Relaxed structures: Fd-3m LaPt2(111) on Fm-3m LaBi(100)

5 cells of LaPt2(111) on 6 of LaBi(100), with [1-21] along [011]; the film is strained by +2.0% and −1.9% in the plane and +0.1% along its normal. The learned potential PET-MAD placed the film on the substrate, for up to three pairs of terminations. DFT then relaxed up to 6 Å on each side of the interface, with the rest of the substrate held and the rest of the film rigid, and the same atoms of each slab alone.

The interface (24 Bi, 54 La and 60 Pt atoms), relaxed in r2SCAN+rVV10:
138
Lattice="-9.3764 0 0 -4.6882 -14.0646 0 0 0 38.4" pbc="T T F"
Bi -9.381 -14.049 6.657
Bi -4.693 -14.049 6.657
Bi -9.381 -9.361 6.657
Bi -4.693 -9.361 6.657
Bi -9.381 -4.673 6.657
Bi -4.693 -4.673 6.657
La -11.724 -11.701 6.792
La -7.036 -11.701 6.792
La -7.036 -7.013 6.792
La -2.348 -7.013 6.792
La -7.036 -2.324 6.792
La -2.348 -2.324 6.792
La -9.378 -14.052 9.946
La -4.69 -14.052 9.946
La -9.378 -9.364 9.946
La -4.69 -9.364 9.946
La -9.378 -4.676 9.946
La -4.69 -4.676 9.946
Bi -11.727 -11.711 10.003
Bi -7.039 -11.711 10.003
Bi -7.039 -7.022 10.003
Bi -2.351 -7.022 10.003
Bi -7.039 -2.334 10.003
Bi -2.351 -2.334 10.003
Bi -14.058 -14.051 13.209
Bi -9.37 -4.693 13.211
La -2.374 -2.34 13.187
Bi -9.397 -14.054 13.346
La -11.706 -11.704 13.312
La -7.044 -11.722 13.287
Bi -9.383 -9.369 13.321
Bi -4.695 -9.375 13.321
La -7.019 -7.039 13.313
La -2.355 -7.021 13.286
Bi -4.709 -4.691 13.345
La -7.01 -2.339 13.293
Bi -2.38 -2.344 16.335
La -9.492 -4.639 16.428
La -0.114 -0.054 16.425
Bi -7.056 -11.823 16.634
La -9.451 -9.366 16.644
La -4.761 -9.393 16.643
Bi -2.369 -6.934 16.631
Bi -11.748 -11.776 16.716
Bi -7.059 -6.981 16.718
La -4.687 -4.58 16.721
Bi -7.163 -2.347 16.705
La -4.689 -0.111 16.723
Pt -5.959 -13.484 18.974
Pt -10.577 -10.689 19.012
Pt -5.887 -8.066 19.014
Pt -10.651 -5.27 18.974
Pt -5.707 -2.344 19.002
La -12.151 -13.587 19.535
La -7.46 -5.164 19.535
La -2.644 -2.344 19.515
La -7.443 -10.742 19.631
La -2.758 -8.009 19.63
Pt -9.819 -9.384 21.249
Pt -9.822 -3.768 21.158
Pt -5.131 -3.753 21.235
Pt -5.131 -0.934 21.234
Pt -0.445 -0.92 21.161
Pt -7.496 -13.579 21.317
Pt -9.859 -12.211 21.25
Pt -5.142 -12.193 21.285
Pt -12.18 -10.812 21.322
Pt -5.13 -9.368 21.25
Pt -7.494 -7.939 21.319
Pt -9.83 -6.56 21.285
Pt -5.171 -6.542 21.252
Pt -2.808 -5.172 21.32
Pt -7.477 -2.345 21.251
La -12.246 -13.62 22.924
La -7.559 -5.136 22.925
La -2.858 -2.344 22.895
La -7.557 -10.793 22.966
La -2.868 -7.963 22.965
Pt -9.186 -2.346 23.436
Pt -9.161 -13.612 23.489
Pt -4.481 -10.753 23.492
Pt -9.169 -8.002 23.492
Pt -4.473 -5.142 23.49
La -6.025 -13.606 24.023
La -10.727 -10.797 24.015
La -6.039 -7.958 24.012
La -10.716 -5.151 24.024
La -6.025 -2.346 24.007
Pt -10.711 -13.604 25.721
Pt -13.05 -12.187 25.725
Pt -8.371 -12.188 25.725
Pt -6.023 -10.791 25.721
Pt -8.361 -9.375 25.725
Pt -3.683 -9.375 25.725
Pt -10.711 -7.978 25.721
Pt -8.371 -6.562 25.725
Pt -3.673 -6.562 25.725
Pt -6.023 -5.165 25.721
Pt -8.361 -3.749 25.725
Pt -3.683 -3.749 25.725
Pt -1.335 -2.352 25.721
Pt -8.372 -0.936 25.725
Pt -3.673 -0.936 25.725
La -6.03 -13.593 27.409
La -10.718 -10.78 27.409
La -6.03 -7.967 27.409
La -10.718 -5.154 27.409
La -6.03 -2.341 27.409
Pt -12.299 -13.597 27.97
Pt -7.611 -10.784 27.97
Pt -2.923 -7.971 27.97
Pt -7.611 -5.158 27.97
Pt -2.923 -2.345 27.97
La -9.2 -13.592 28.456
La -4.512 -10.779 28.456
La -9.2 -7.966 28.456
La -4.512 -5.153 28.456
La -9.2 -2.34 28.456
Pt -13.894 -13.608 30.237
Pt -11.54 -12.17 30.225
Pt -6.835 -12.201 30.222
Pt -9.206 -10.795 30.237
Pt -11.524 -9.388 30.222
Pt -6.852 -9.357 30.225
Pt -4.517 -7.982 30.237
Pt -6.835 -6.575 30.222
Pt -11.54 -6.544 30.225
Pt -9.206 -5.169 30.237
Pt -2.147 -3.763 30.222
Pt -6.852 -3.731 30.225
Pt -4.517 -2.356 30.237
Pt -6.835 -0.95 30.222
Pt -2.164 -0.918 30.225
La -9.183 -13.583 31.73
La -4.495 -10.77 31.73
La -9.183 -7.957 31.73
La -4.495 -5.144 31.73
La -9.183 -2.331 31.73

The strained slab of Fd-3m LaPt2(111) alone (30 La and 60 Pt atoms), relaxed in r2SCAN+rVV10:
90
Lattice="-9.3764 0 0 -4.6882 -14.0646 0 0 0 25.92" pbc="T T F"
Pt -5.923 -13.218 6.633
Pt -10.778 -10.586 6.632
Pt -10.773 -5.322 6.633
Pt -5.912 -2.709 6.634
La -12.521 -12.777 6.73
Pt -5.971 -7.968 6.655
La -3.117 -3.099 6.755
La -7.398 -10.634 6.927
La -2.945 -7.948 6.916
La -7.394 -5.276 6.931
Pt -7.556 -13.536 8.838
Pt -9.926 -12.177 8.805
Pt -9.918 -3.754 8.806
Pt -7.552 -2.391 8.841
Pt -5.208 -0.976 8.812
Pt -0.529 -0.896 8.812
Pt -5.225 -12.15 8.935
Pt -12.236 -10.681 8.921
Pt -9.866 -9.374 8.873
Pt -5.228 -9.35 8.912
Pt -7.558 -7.957 8.881
Pt -9.878 -6.557 8.877
Pt -5.221 -6.578 8.905
Pt -2.86 -5.235 8.92
Pt -5.224 -3.778 8.94
La -12.226 -13.662 10.264
La -2.85 -2.277 10.284
La -7.594 -10.793 10.444
La -7.589 -5.148 10.443
La -2.85 -7.967 10.487
Pt -9.147 -13.59 11.029
Pt -9.146 -2.347 11.029
Pt -4.446 -10.784 11.093
Pt -9.146 -7.969 11.074
Pt -4.444 -5.154 11.093
La -6.004 -13.614 11.611
La -10.737 -10.84 11.614
La -6.044 -7.973 11.62
La -10.732 -5.106 11.615
La -6.008 -2.326 11.613
Pt -10.724 -13.602 13.294
Pt -13.063 -12.186 13.297
Pt -8.385 -12.186 13.298
Pt -6.036 -10.789 13.294
Pt -8.374 -9.373 13.297
Pt -3.696 -9.373 13.298
Pt -10.724 -7.976 13.294
Pt -8.385 -6.56 13.298
Pt -3.686 -6.56 13.297
Pt -6.036 -5.163 13.294
Pt -8.374 -3.747 13.297
Pt -3.696 -3.747 13.298
Pt -1.348 -2.35 13.294
Pt -8.385 -0.934 13.298
Pt -3.686 -0.934 13.297
La -6.043 -13.591 14.982
La -10.731 -10.778 14.982
La -6.043 -7.965 14.982
La -10.731 -5.152 14.982
La -6.043 -2.339 14.982
Pt -12.312 -13.595 15.543
Pt -7.624 -10.782 15.543
Pt -2.936 -7.969 15.543
Pt -7.624 -5.156 15.543
Pt -2.936 -2.343 15.543
La -9.213 -13.59 16.029
La -4.525 -10.777 16.029
La -9.213 -7.964 16.029
La -4.525 -5.151 16.029
La -9.213 -2.338 16.029
Pt -13.907 -13.606 17.809
Pt -11.553 -12.168 17.798
Pt -6.848 -12.199 17.794
Pt -9.219 -10.793 17.809
Pt -11.537 -9.386 17.794
Pt -6.865 -9.355 17.798
Pt -4.531 -7.98 17.809
Pt -6.848 -6.574 17.794
Pt -11.553 -6.542 17.798
Pt -9.219 -5.167 17.809
Pt -2.16 -3.761 17.794
Pt -6.865 -3.729 17.798
Pt -4.53 -2.354 17.809
Pt -6.848 -0.948 17.794
Pt -2.177 -0.916 17.798
La -9.196 -13.581 19.303
La -4.508 -10.768 19.303
La -9.196 -7.955 19.303
La -4.508 -5.142 19.303
La -9.196 -2.329 19.303

The interface (24 Bi, 54 La and 60 Pt atoms), relaxed in r2SCAN+rVV10:
138
Lattice="-9.3764 0 0 -4.6882 -14.0646 0 0 0 38.4" pbc="T T F"
Bi -9.381 -14.049 7.02
Bi -4.693 -14.049 7.02
Bi -9.381 -9.361 7.02
Bi -4.693 -9.361 7.02
Bi -9.381 -4.673 7.02
Bi -4.693 -4.673 7.02
La -11.724 -11.701 7.154
La -7.036 -11.701 7.154
La -7.036 -7.013 7.154
La -2.348 -7.013 7.154
La -7.036 -2.324 7.154
La -2.348 -2.324 7.154
La -9.378 -14.052 10.309
La -4.69 -14.052 10.309
La -9.378 -9.364 10.309
La -4.69 -9.364 10.309
La -9.378 -4.676 10.309
La -4.69 -4.676 10.309
Bi -11.727 -11.711 10.366
Bi -7.039 -11.711 10.366
Bi -7.039 -7.022 10.366
Bi -2.351 -7.022 10.366
Bi -7.039 -2.334 10.366
Bi -2.351 -2.334 10.366
Bi -9.361 -14.046 13.615
La -11.747 -11.71 13.573
La -2.374 -7.043 13.572
Bi -9.358 -4.706 13.621
La -7.021 -2.348 13.639
La -2.337 -2.341 13.614
Bi -4.687 -14.062 13.68
La -7.004 -11.729 13.672
Bi -9.338 -9.377 13.68
La -7.004 -7.027 13.667
Bi -4.692 -4.697 13.687
Bi -4.727 -9.376 13.753
Bi -11.704 -11.746 16.734
Bi -11.702 -7.043 16.73
La -9.401 -14.044 16.846
La -9.412 -4.721 16.844
La -9.447 -9.392 16.93
Bi -6.935 -2.379 16.937
Bi -2.265 -2.325 16.857
La -9.248 -0.158 17.132
La -4.533 -4.567 17.161
La -4.539 -9.407 17.278
Bi -7.073 -11.864 17.611
Bi -7.09 -6.941 17.659
La -7.254 -3.905 19.841
La -2.598 -1.036 19.84
La -11.903 -12.151 19.868
La -2.5 -6.763 19.87
La -7.202 -9.452 19.955
Pt -8.853 -12.368 20.129
Pt -8.834 -6.616 20.154
Pt -4.236 -4.057 20.199
Pt -8.957 -0.773 20.182
Pt -4.174 -9.451 20.266
La -5.824 -1.065 20.817
La -5.701 -12.275 20.892
La -5.658 -6.665 20.916
La -10.481 -3.818 20.877
La -10.387 -9.471 21.049
Pt -8.073 -2.428 22.439
Pt -8.063 -13.696 22.513
Pt -10.386 -12.311 22.502
Pt -8.05 -10.901 22.527
Pt -8.046 -8.042 22.543
Pt -10.382 -6.636 22.514
Pt -8.063 -5.246 22.518
Pt -5.725 -3.822 22.541
Pt -3.395 -2.444 22.461
Pt -1.036 -1.06 22.549
Pt -12.752 -13.696 22.582
Pt -12.745 -10.882 22.572
Pt -5.705 -9.47 22.588
Pt -3.359 -8.065 22.586
Pt -3.37 -5.245 22.59
La -10.389 -3.829 24.249
La -5.71 -1.04 24.228
La -5.712 -12.3 24.261
La -10.387 -9.473 24.311
La -5.713 -6.639 24.27
Pt -11.939 -12.287 24.798
Pt -7.294 -9.475 24.803
Pt -2.56 -6.649 24.804
Pt -7.305 -3.827 24.781
Pt -2.622 -1.042 24.782
La -8.867 -12.284 25.329
La -4.178 -9.471 25.329
La -8.867 -6.658 25.329
La -4.178 -3.845 25.329
La -8.867 -1.032 25.329
Pt -11.186 -13.687 27.023
Pt -6.508 -13.687 27.024
Pt -4.159 -12.291 27.02
Pt -11.196 -10.874 27.024
Pt -6.498 -10.874 27.023
Pt -8.848 -9.478 27.02
Pt -11.186 -8.062 27.023
Pt -6.508 -8.062 27.024
Pt -4.159 -6.665 27.02
Pt -6.498 -5.248 27.023
Pt -1.82 -5.249 27.024
Pt -8.848 -3.852 27.02
Pt -6.508 -2.436 27.024
Pt -1.81 -2.436 27.023
Pt -4.159 -1.039 27.02
La -8.872 -12.281 28.732
La -4.184 -9.468 28.732
La -8.872 -6.655 28.732
La -4.184 -3.842 28.732
La -8.872 -1.029 28.732
Pt -5.742 -12.286 29.215
Pt -10.431 -9.473 29.215
Pt -5.742 -6.66 29.215
Pt -10.431 -3.847 29.215
Pt -5.742 -1.034 29.215
La -12.045 -12.279 30.344
La -7.357 -9.466 30.344
La -2.669 -6.653 30.344
La -7.357 -3.841 30.344
La -2.669 -1.028 30.344
Pt -9.683 -13.652 31.395
Pt -4.995 -13.719 31.4
Pt -7.368 -12.28 31.38
Pt -9.683 -10.906 31.4
Pt -4.995 -10.839 31.395
Pt -12.057 -9.467 31.38
Pt -4.995 -8.093 31.4
Pt -9.683 -8.026 31.395
Pt -7.368 -6.654 31.38
Pt -9.683 -5.28 31.4
Pt -4.995 -5.213 31.395
Pt -2.68 -3.841 31.38
Pt -4.995 -2.467 31.4
Pt -9.683 -2.401 31.395
Pt -7.368 -1.028 31.38

The strained slab of Fd-3m LaPt2(111) alone (30 La and 60 Pt atoms), relaxed in r2SCAN+rVV10:
90
Lattice="-9.3764 0 0 -4.6882 -14.0646 0 0 0 25.6" pbc="T T F"
La -11.925 -12.29 7.023
La -7.209 -9.43 7.014
La -2.531 -6.655 7.013
La -7.224 -3.918 7.016
La -2.528 -1.089 7.013
Pt -8.899 -12.304 7.549
Pt -4.194 -9.483 7.549
Pt -8.86 -6.666 7.55
Pt -4.178 -3.865 7.549
Pt -8.9 -1.034 7.548
La -5.766 -12.293 8.201
La -10.412 -9.485 8.22
La -5.698 -6.673 8.249
La -10.408 -3.857 8.236
La -5.743 -1.058 8.204
Pt -12.752 -13.698 9.798
Pt -8.072 -13.712 9.8
Pt -10.415 -12.292 9.832
Pt -12.758 -10.9 9.795
Pt -8.061 -10.884 9.795
Pt -5.722 -9.48 9.833
Pt -8.065 -8.085 9.803
Pt -3.362 -8.076 9.803
Pt -10.409 -6.665 9.825
Pt -8.054 -5.262 9.809
Pt -3.373 -5.271 9.81
Pt -5.722 -3.854 9.827
Pt -8.063 -2.459 9.792
Pt -3.373 -2.445 9.8
Pt -1.037 -1.042 9.835
La -5.721 -12.296 11.544
La -5.724 -1.04 11.546
La -10.413 -9.484 11.555
La -5.725 -6.67 11.567
La -10.411 -3.855 11.561
Pt -11.995 -12.293 12.074
Pt -7.307 -9.483 12.074
Pt -2.613 -6.669 12.075
Pt -7.304 -3.851 12.074
Pt -2.619 -1.043 12.075
La -8.892 -12.296 12.611
La -4.204 -9.483 12.611
La -8.892 -6.67 12.611
La -4.204 -3.857 12.611
La -8.892 -1.044 12.611
Pt -11.212 -13.7 14.305
Pt -6.534 -13.7 14.306
Pt -4.185 -12.303 14.302
Pt -11.222 -10.887 14.306
Pt -6.524 -10.887 14.305
Pt -8.873 -9.49 14.302
Pt -11.212 -8.074 14.305
Pt -6.534 -8.074 14.306
Pt -4.185 -6.677 14.302
Pt -6.524 -5.261 14.305
Pt -1.846 -5.261 14.306
Pt -8.873 -3.864 14.302
Pt -6.534 -2.448 14.306
Pt -1.835 -2.448 14.305
Pt -4.185 -1.051 14.302
La -8.898 -12.293 16.014
La -4.21 -9.48 16.014
La -8.898 -6.667 16.014
La -4.21 -3.854 16.014
La -8.898 -1.041 16.014
Pt -5.768 -12.298 16.497
Pt -10.456 -9.485 16.497
Pt -5.768 -6.672 16.497
Pt -10.456 -3.859 16.497
Pt -5.768 -1.046 16.497
La -12.071 -12.292 17.625
La -7.383 -9.479 17.625
La -2.694 -6.666 17.625
La -7.383 -3.853 17.625
La -2.694 -1.04 17.625
Pt -9.709 -13.665 18.677
Pt -5.021 -13.731 18.682
Pt -7.394 -12.292 18.662
Pt -9.709 -10.918 18.682
Pt -5.021 -10.851 18.677
Pt -12.082 -9.479 18.662
Pt -5.021 -8.105 18.682
Pt -9.709 -8.039 18.677
Pt -7.394 -6.666 18.662
Pt -9.709 -5.292 18.682
Pt -5.021 -5.226 18.677
Pt -2.706 -3.853 18.662
Pt -5.021 -2.479 18.682
Pt -9.709 -2.413 18.677
Pt -7.394 -1.04 18.662

The interface (24 Bi, 54 La and 60 Pt atoms), relaxed in r2SCAN+rVV10:
138
Lattice="-9.3764 0 0 -4.6882 -14.0646 0 0 0 40.32" pbc="T T F"
Bi -9.381 -14.049 7.306
Bi -4.693 -14.049 7.306
Bi -9.381 -9.361 7.306
Bi -4.693 -9.361 7.306
Bi -9.381 -4.673 7.306
Bi -4.693 -4.673 7.306
La -11.724 -11.701 7.44
La -7.036 -11.701 7.44
La -7.036 -7.013 7.44
La -2.348 -7.013 7.44
La -7.036 -2.324 7.44
La -2.348 -2.324 7.44
La -9.378 -14.052 10.595
La -4.69 -14.052 10.595
La -9.378 -9.364 10.595
La -4.69 -9.364 10.595
La -9.378 -4.676 10.595
La -4.69 -4.676 10.595
Bi -11.727 -11.711 10.652
Bi -7.039 -11.711 10.652
Bi -7.039 -7.022 10.652
Bi -2.351 -7.022 10.652
Bi -7.039 -2.334 10.652
Bi -2.351 -2.334 10.652
Bi -9.364 -14.05 13.943
Bi -4.685 -14.05 13.922
La -11.708 -11.709 13.882
Bi -9.365 -9.368 13.94
Bi -4.685 -9.37 13.923
La -11.711 -7.019 13.904
La -7.028 -7.024 13.945
Bi -9.369 -4.675 13.931
Bi -4.68 -4.678 13.933
La -7.022 -2.334 13.898
La -7.031 -11.71 13.973
La -2.34 -2.329 13.955
La -14.034 -14.041 17.114
La -4.66 -9.376 17.115
La -9.36 -4.659 17.137
La -4.675 -4.689 17.142
La -9.377 -14.05 17.162
Bi -11.707 -11.707 17.155
La -9.374 -9.364 17.159
Bi -11.707 -7.022 17.225
Bi -7.018 -2.328 17.204
Bi -7.023 -7.024 17.38
Bi -2.335 -2.327 17.434
Bi -7.022 -11.706 17.665
La -6.892 -8.791 20.28
La -2.211 -6.078 20.336
La -6.905 -3.103 20.344
La -2.206 -0.364 20.274
La -11.597 -11.628 20.353
Pt -9.226 -13.052 21.806
Pt -4.563 -13.027 21.814
Pt -9.231 -10.209 21.802
Pt -4.557 -10.232 21.808
Pt -11.561 -8.807 21.838
Pt -9.217 -7.44 21.829
Pt -4.558 -7.393 21.829
Pt -9.242 -4.591 21.791
Pt -4.548 -4.605 21.79
Pt -9.248 -1.798 21.828
Pt -4.53 -1.754 21.828
Pt -6.874 -0.371 21.833
Pt -6.873 -11.622 21.866
Pt -6.87 -5.999 21.858
Pt -2.181 -3.183 21.865
La -6.911 -8.836 23.549
La -2.223 -0.375 23.549
La -11.606 -11.633 23.569
La -2.23 -5.987 23.558
La -6.917 -3.216 23.56
Pt -8.52 -11.633 24.047
Pt -3.802 -8.824 24.05
Pt -8.511 -5.999 24.047
Pt -3.828 -3.204 24.047
Pt -8.486 -0.38 24.05
La -5.391 -11.638 24.608
La -10.073 -8.816 24.594
La -5.391 -6.017 24.601
La -10.079 -3.192 24.602
La -5.385 -0.391 24.593
Pt -12.424 -13.039 26.301
Pt -7.725 -13.039 26.3
Pt -10.075 -11.643 26.297
Pt -12.414 -10.226 26.3
Pt -7.736 -10.226 26.301
Pt -5.387 -8.83 26.297
Pt -7.725 -7.414 26.3
Pt -3.047 -7.414 26.301
Pt -10.075 -6.017 26.297
Pt -7.736 -4.601 26.301
Pt -3.037 -4.601 26.3
Pt -5.387 -3.204 26.297
Pt -7.725 -1.788 26.3
Pt -3.047 -1.788 26.301
Pt -0.699 -0.391 26.297
La -5.396 -11.633 27.974
La -10.084 -8.821 27.974
La -5.396 -6.008 27.974
La -10.084 -3.195 27.974
La -5.396 -0.382 27.974
Pt -11.662 -11.638 28.528
Pt -6.973 -8.825 28.528
Pt -2.285 -6.012 28.528
Pt -6.973 -3.199 28.528
Pt -2.285 -0.386 28.528
La -8.566 -11.634 29.132
La -3.878 -8.821 29.132
La -8.566 -6.008 29.132
La -3.878 -3.195 29.132
La -8.566 -0.382 29.132
Pt -10.902 -13.032 30.75
Pt -13.257 -11.647 30.745
Pt -6.213 -10.219 30.75
Pt -8.569 -8.834 30.745
Pt -10.902 -7.407 30.75
Pt -3.881 -6.021 30.745
Pt -6.213 -4.594 30.75
Pt -8.569 -3.208 30.745
Pt -1.525 -1.781 30.75
Pt -3.881 -0.395 30.745
Pt -6.233 -13.033 30.751
Pt -10.921 -10.22 30.751
Pt -6.233 -7.407 30.751
Pt -1.545 -4.594 30.751
Pt -6.233 -1.781 30.751
La -8.57 -11.617 32.657
La -3.882 -8.805 32.657
La -8.57 -5.992 32.657
La -3.882 -3.179 32.657
La -8.57 -0.366 32.657
Pt -5.485 -11.617 32.96
Pt -10.173 -8.804 32.96
Pt -5.485 -5.991 32.96
Pt -10.173 -3.178 32.96
Pt -5.485 -0.365 32.96

The strained slab of Fd-3m LaPt2(111) alone (30 La and 60 Pt atoms), relaxed in r2SCAN+rVV10:
90
Lattice="-9.3764 0 0 -4.6882 -14.0646 0 0 0 25.92" pbc="T T F"
La -11.608 -11.593 6.664
La -6.926 -8.811 6.667
La -2.264 -6.01 6.662
La -6.91 -3.156 6.674
La -2.249 -0.34 6.668
Pt -9.361 -13.001 8.149
Pt -4.466 -12.962 8.15
Pt -6.9 -11.754 8.138
Pt -11.589 -8.943 8.138
Pt -4.464 -7.338 8.143
Pt -6.899 -0.495 8.147
Pt -9.158 -10.154 8.15
Pt -4.683 -10.182 8.154
Pt -9.367 -7.374 8.157
Pt -6.898 -6.127 8.152
Pt -4.679 -4.555 8.155
Pt -9.159 -4.526 8.158
Pt -2.207 -3.304 8.163
Pt -9.369 -1.737 8.156
Pt -4.477 -1.722 8.152
La -11.602 -11.628 9.918
La -6.917 -8.81 9.922
La -2.222 -5.99 9.911
La -6.925 -3.188 9.916
La -2.224 -0.38 9.916
Pt -8.491 -11.63 10.388
Pt -3.803 -8.813 10.388
Pt -8.49 -6.003 10.39
Pt -3.804 -3.19 10.391
Pt -8.489 -0.375 10.389
La -5.391 -11.63 10.94
La -10.082 -8.812 10.942
La -5.389 -6.001 10.941
La -10.078 -3.189 10.943
La -5.391 -0.38 10.941
Pt -12.429 -13.033 12.648
Pt -7.731 -13.033 12.648
Pt -10.081 -11.636 12.645
Pt -12.419 -10.22 12.648
Pt -7.741 -10.22 12.648
Pt -5.393 -8.823 12.645
Pt -7.731 -7.407 12.648
Pt -3.053 -7.407 12.648
Pt -10.081 -6.01 12.645
Pt -7.741 -4.594 12.648
Pt -3.043 -4.594 12.648
Pt -5.393 -3.197 12.645
Pt -7.731 -1.781 12.648
Pt -3.053 -1.781 12.648
Pt -0.704 -0.384 12.645
La -5.402 -11.627 14.321
La -10.09 -8.814 14.321
La -5.402 -6.001 14.321
La -10.09 -3.188 14.321
La -5.402 -0.375 14.321
Pt -11.667 -11.631 14.876
Pt -6.979 -8.818 14.876
Pt -2.291 -6.005 14.876
Pt -6.979 -3.192 14.876
Pt -2.291 -0.379 14.876
La -8.572 -11.627 15.48
La -3.884 -8.814 15.48
La -8.572 -6.002 15.48
La -3.884 -3.189 15.48
La -8.572 -0.376 15.48
Pt -10.907 -13.026 17.097
Pt -6.238 -13.026 17.099
Pt -3.886 -11.64 17.092
Pt -10.927 -10.213 17.099
Pt -6.219 -10.213 17.097
Pt -8.575 -8.827 17.092
Pt -10.907 -7.4 17.097
Pt -6.238 -7.4 17.099
Pt -3.886 -6.014 17.092
Pt -6.219 -4.587 17.097
Pt -1.55 -4.587 17.099
Pt -8.575 -3.201 17.092
Pt -6.238 -1.774 17.099
Pt -1.531 -1.774 17.097
Pt -3.886 -0.388 17.092
La -8.576 -11.611 19.004
La -3.887 -8.798 19.004
La -8.576 -5.985 19.004
La -3.887 -3.172 19.004
La -8.576 -0.359 19.004
Pt -5.491 -11.61 19.307
Pt -10.179 -8.797 19.307
Pt -5.491 -5.984 19.307
Pt -10.179 -3.171 19.307
Pt -5.491 -0.358 19.307
